Relaxed structures from a DFT study of the reaction CBr4(g) → CBr3* + Br* (dissociative adsorption; CBr3 goes to the As atom and Br to the Al atom) at two bonded surface atoms (bare Al and bare As) on clean AlAs(110)

They can include metastable forms and reference structures, such as a clean host or a free molecule. Learned potentials proposed many of the starting structures, and made any amorphous part.

A slab (Al30As30Br4CH12), relaxed in r2SCAN+rVV10 with the first 24 atoms held:
77
Lattice="12.0183 0 0 0 11.331 0 0 0 27.5" pbc="T T F"
H 0 0.912 6
H 4.006 0.912 6
H 8.012 0.912 6
H 2.003 3.366 6.041
H 6.009 3.366 6.041
H 10.015 3.366 6.041
H 0 6.578 6
H 4.006 6.578 6
H 8.012 6.578 6
H 2.003 9.031 6.041
H 6.009 9.031 6.041
H 10.015 9.031 6.041
Al 0 0 7.29
Al 4.006 0 7.29
Al 8.012 0 7.29
As 2.003 4.249 7.29
As 6.009 4.249 7.29
As 10.015 4.249 7.29
Al 0 5.665 7.29
Al 4.006 5.665 7.29
Al 8.012 5.665 7.29
As 2.003 9.915 7.29
As 6.009 9.915 7.29
As 10.015 9.915 7.29
As 0 1.349 9.316
As 4.006 1.342 9.324
As 8.012 1.349 9.315
Al 2.006 2.759 9.264
Al 6.006 2.76 9.268
Al 10.015 2.761 9.266
As 0 7.013 9.315
As 4.007 7.013 9.314
As 8.012 7.011 9.318
Al 2.003 8.429 9.266
Al 6.009 8.428 9.266
Al 10.015 8.428 9.269
As 6.008 4.149 11.304
As 10.014 4.15 11.301
As 2.005 4.152 11.295
Al 4.008 5.582 11.283
Al 8.011 5.582 11.291
Al 12.017 5.579 11.282
As 2.003 9.827 11.293
As 6.01 9.837 11.287
As 10.016 9.829 11.298
Al 0.003 11.257 11.293
Al 4.002 11.259 11.311
Al 8.016 11.261 11.291
As 4.006 1.337 13.33
As 0.009 1.358 13.305
As 8.011 1.362 13.303
As 4.007 7.035 13.274
As 8.011 7.036 13.289
As 12.015 7.027 13.272
Al 6.003 8.459 13.342
Al 2.017 2.782 13.374
Al 5.998 2.778 13.387
Al 10.02 2.779 13.382
Al 1.999 8.45 13.361
Al 10.018 8.452 13.371
Al 0.003 5.188 14.826
Al 4.019 5.194 14.826
Al 8.02 5.186 14.837
Al 0.014 10.825 14.843
Al 8.025 10.836 14.845
Al 3.978 10.921 15.026
As 2.012 4.035 15.489
As 6.016 4.026 15.511
As 10.023 4.018 15.51
As 1.987 9.625 15.501
As 6.032 9.646 15.501
As 10.024 9.668 15.513
Br 4.613 0.491 17.418
Br 1.549 1.245 18.223
C 3.381 1.464 18.763
Br 3.889 3.312 18.844
Br 3.694 0.6 20.461

A slab (Al30As30Br4CH12), relaxed in r2SCAN+rVV10 with the first 24 atoms held:
77
Lattice="12.0183 0 0 0 11.331 0 0 0 27.5" pbc="T T F"
H 0 0.912 6
H 4.006 0.912 6
H 8.012 0.912 6
H 2.003 3.366 6.041
H 6.009 3.366 6.041
H 10.015 3.366 6.041
H 0 6.578 6
H 4.006 6.578 6
H 8.012 6.578 6
H 2.003 9.031 6.041
H 6.009 9.031 6.041
H 10.015 9.031 6.041
Al 0 0 7.29
Al 4.006 0 7.29
Al 8.012 0 7.29
As 2.003 4.249 7.29
As 6.009 4.249 7.29
As 10.015 4.249 7.29
Al 0 5.665 7.29
Al 4.006 5.665 7.29
Al 8.012 5.665 7.29
As 2.003 9.915 7.29
As 6.009 9.915 7.29
As 10.015 9.915 7.29
As -0.001 1.347 9.308
As 4.008 1.347 9.318
As 8.01 1.342 9.321
Al 2.004 2.757 9.256
Al 6.013 2.766 9.269
Al 10.011 2.761 9.268
As 0.001 7.019 9.314
As 4.009 7.002 9.329
As 8.009 7.014 9.315
Al 2.013 8.423 9.268
Al 6.005 8.425 9.269
Al 10.009 8.424 9.266
As 2.008 4.197 11.269
As 6.023 4.173 11.293
As 10.006 4.18 11.293
Al 4.032 5.6 11.33
Al 8.011 5.625 11.313
Al 12.003 5.602 11.291
As 2.006 9.798 11.308
As 6.006 9.801 11.311
As 10.005 9.812 11.297
Al 4.012 11.226 11.275
Al 8.005 11.245 11.296
Al 12.014 11.216 11.252
As 11.99 1.339 13.203
Al 2.006 2.65 13.175
As 4.044 1.334 13.264
As 8.006 1.375 13.28
Al 10.01 2.789 13.346
As 0.004 7.054 13.299
As 8.013 7.077 13.325
Al 6.01 2.816 13.366
As 3.996 6.953 13.367
Al 2.049 8.457 13.42
Al 5.967 8.46 13.423
Al 10.027 8.517 13.424
Al 7.947 5.209 14.848
Al 11.793 5.247 14.854
Al 4.001 10.887 14.91
Al 8.031 10.883 14.865
Al 0.083 11.05 15.002
As 1.957 4.128 15.188
Al 4.179 5.513 15.368
As 6.035 3.957 15.518
As 9.913 3.983 15.526
As 2.013 9.689 15.515
As 6.026 9.724 15.539
As 10.068 9.78 15.543
C 1.784 2.965 16.829
Br 0.209 1.56 16.885
Br 3.418 1.955 17.152
Br 3.977 6.716 17.298
Br 1.397 4.065 18.361

A slab (Al30As30Br4CH12), relaxed in r2SCAN+rVV10 with the first 24 atoms held:
77
Lattice="12.0183 0 0 0 11.331 0 0 0 27.5" pbc="T T F"
H 0 0.912 6
H 4.006 0.912 6
H 8.012 0.912 6
H 2.003 3.366 6.041
H 6.009 3.366 6.041
H 10.015 3.366 6.041
H 0 6.578 6
H 4.006 6.578 6
H 8.012 6.578 6
H 2.003 9.031 6.041
H 6.009 9.031 6.041
H 10.015 9.031 6.041
Al 0 0 7.29
Al 4.006 0 7.29
Al 8.012 0 7.29
As 2.003 4.249 7.29
As 6.009 4.249 7.29
As 10.015 4.249 7.29
Al 0 5.665 7.29
Al 4.006 5.665 7.29
Al 8.012 5.665 7.29
As 2.003 9.915 7.29
As 6.009 9.915 7.29
As 10.015 9.915 7.29
As 4.009 1.349 9.311
As 8.012 1.344 9.323
As 12.015 1.349 9.311
Al 2.003 2.759 9.259
Al 6.012 2.765 9.273
Al 10.012 2.765 9.273
As 4.007 7.011 9.32
As 8.012 7.013 9.316
As 12.017 7.011 9.32
Al 2.003 8.424 9.266
Al 6.01 8.425 9.265
Al 10.015 8.425 9.265
As 2.003 4.164 11.273
As 6.014 4.165 11.304
As 10.01 4.165 11.304
Al 0 5.588 11.299
Al 4.006 5.588 11.3
Al 8.012 5.595 11.295
As 2.003 9.827 11.293
As 6.012 9.813 11.303
As 10.012 9.813 11.302
Al 4.015 11.247 11.276
Al 12.009 11.247 11.276
Al 8.012 11.253 11.303
As 4.023 1.38 13.254
As 8.012 1.366 13.312
As 12.001 1.38 13.254
Al 2.002 2.777 13.321
As 0.016 7.003 13.311
As 3.99 7.003 13.312
As 8.012 7.024 13.311
Al 6.013 2.811 13.391
Al 10.011 2.811 13.391
Al 5.992 8.428 13.374
Al 10.032 8.428 13.373
Al 2.003 8.455 13.368
Al 8.012 10.833 14.85
Al 4.02 10.884 14.81
Al 12.006 10.884 14.81
Al 8.012 5.179 14.877
Al 0.046 5.239 15
Al 3.959 5.238 14.999
As 2.002 3.904 15.463
As 6.001 4.025 15.533
As 10.023 4.024 15.534
As 5.993 9.676 15.506
As 10.032 9.676 15.505
As 2.003 9.757 15.47
Br 0.33 6.972 17.136
Br 3.669 6.974 17.143
C 1.998 6.704 18.221
Br 1.997 4.968 19.021
Br 1.994 8.103 19.545

A slab (Al30As30Br4CH12), relaxed in r2SCAN+rVV10 with the first 24 atoms held:
77
Lattice="12.0183 0 0 0 11.331 0 0 0 27.5" pbc="T T F"
H 0 0.912 6
H 4.006 0.912 6
H 8.012 0.912 6
H 2.003 3.366 6.041
H 6.009 3.366 6.041
H 10.015 3.366 6.041
H 0 6.578 6
H 4.006 6.578 6
H 8.012 6.578 6
H 2.003 9.031 6.041
H 6.009 9.031 6.041
H 10.015 9.031 6.041
Al 0 0 7.29
Al 4.006 0 7.29
Al 8.012 0 7.29
As 2.003 4.249 7.29
As 6.009 4.249 7.29
As 10.015 4.249 7.29
Al 0 5.665 7.29
Al 4.006 5.665 7.29
Al 8.012 5.665 7.29
As 2.003 9.915 7.29
As 6.009 9.915 7.29
As 10.015 9.915 7.29
As 0 1.349 9.316
As 4.006 1.342 9.324
As 8.012 1.349 9.315
Al 2.006 2.759 9.264
Al 6.006 2.76 9.268
Al 10.015 2.761 9.266
As 0 7.013 9.315
As 4.007 7.013 9.315
As 8.012 7.011 9.318
Al 2.003 8.429 9.267
Al 6.009 8.427 9.266
Al 10.015 8.428 9.269
As 6.008 4.149 11.304
As 2.005 4.152 11.295
As 10.014 4.151 11.301
Al 4.008 5.582 11.283
Al 8.011 5.582 11.291
Al 12.017 5.579 11.282
As 2.003 9.827 11.293
As 6.01 9.836 11.287
As 10.016 9.829 11.298
Al 0.003 11.257 11.293
Al 4.002 11.259 11.311
Al 8.015 11.26 11.292
As 4.006 1.338 13.329
As 0.009 1.358 13.305
As 8.011 1.362 13.303
As 4.007 7.035 13.275
As 8.011 7.035 13.288
As 12.016 7.027 13.273
Al 6.003 8.457 13.343
Al 2.017 2.782 13.374
Al 5.999 2.778 13.387
Al 10.02 2.779 13.382
Al 1.999 8.451 13.362
Al 10.018 8.453 13.371
Al 0.002 5.187 14.827
Al 4.017 5.193 14.827
Al 8.019 5.185 14.837
Al 0.014 10.826 14.844
Al 8.024 10.835 14.846
Al 3.978 10.921 15.025
As 2.011 4.034 15.491
As 6.016 4.026 15.511
As 10.023 4.018 15.511
As 1.987 9.627 15.502
As 6.031 9.646 15.501
As 10.024 9.668 15.513
Br 4.619 0.496 17.42
Br 1.557 1.241 18.234
C 3.39 1.466 18.767
Br 3.891 3.317 18.843
Br 3.712 0.608 20.466
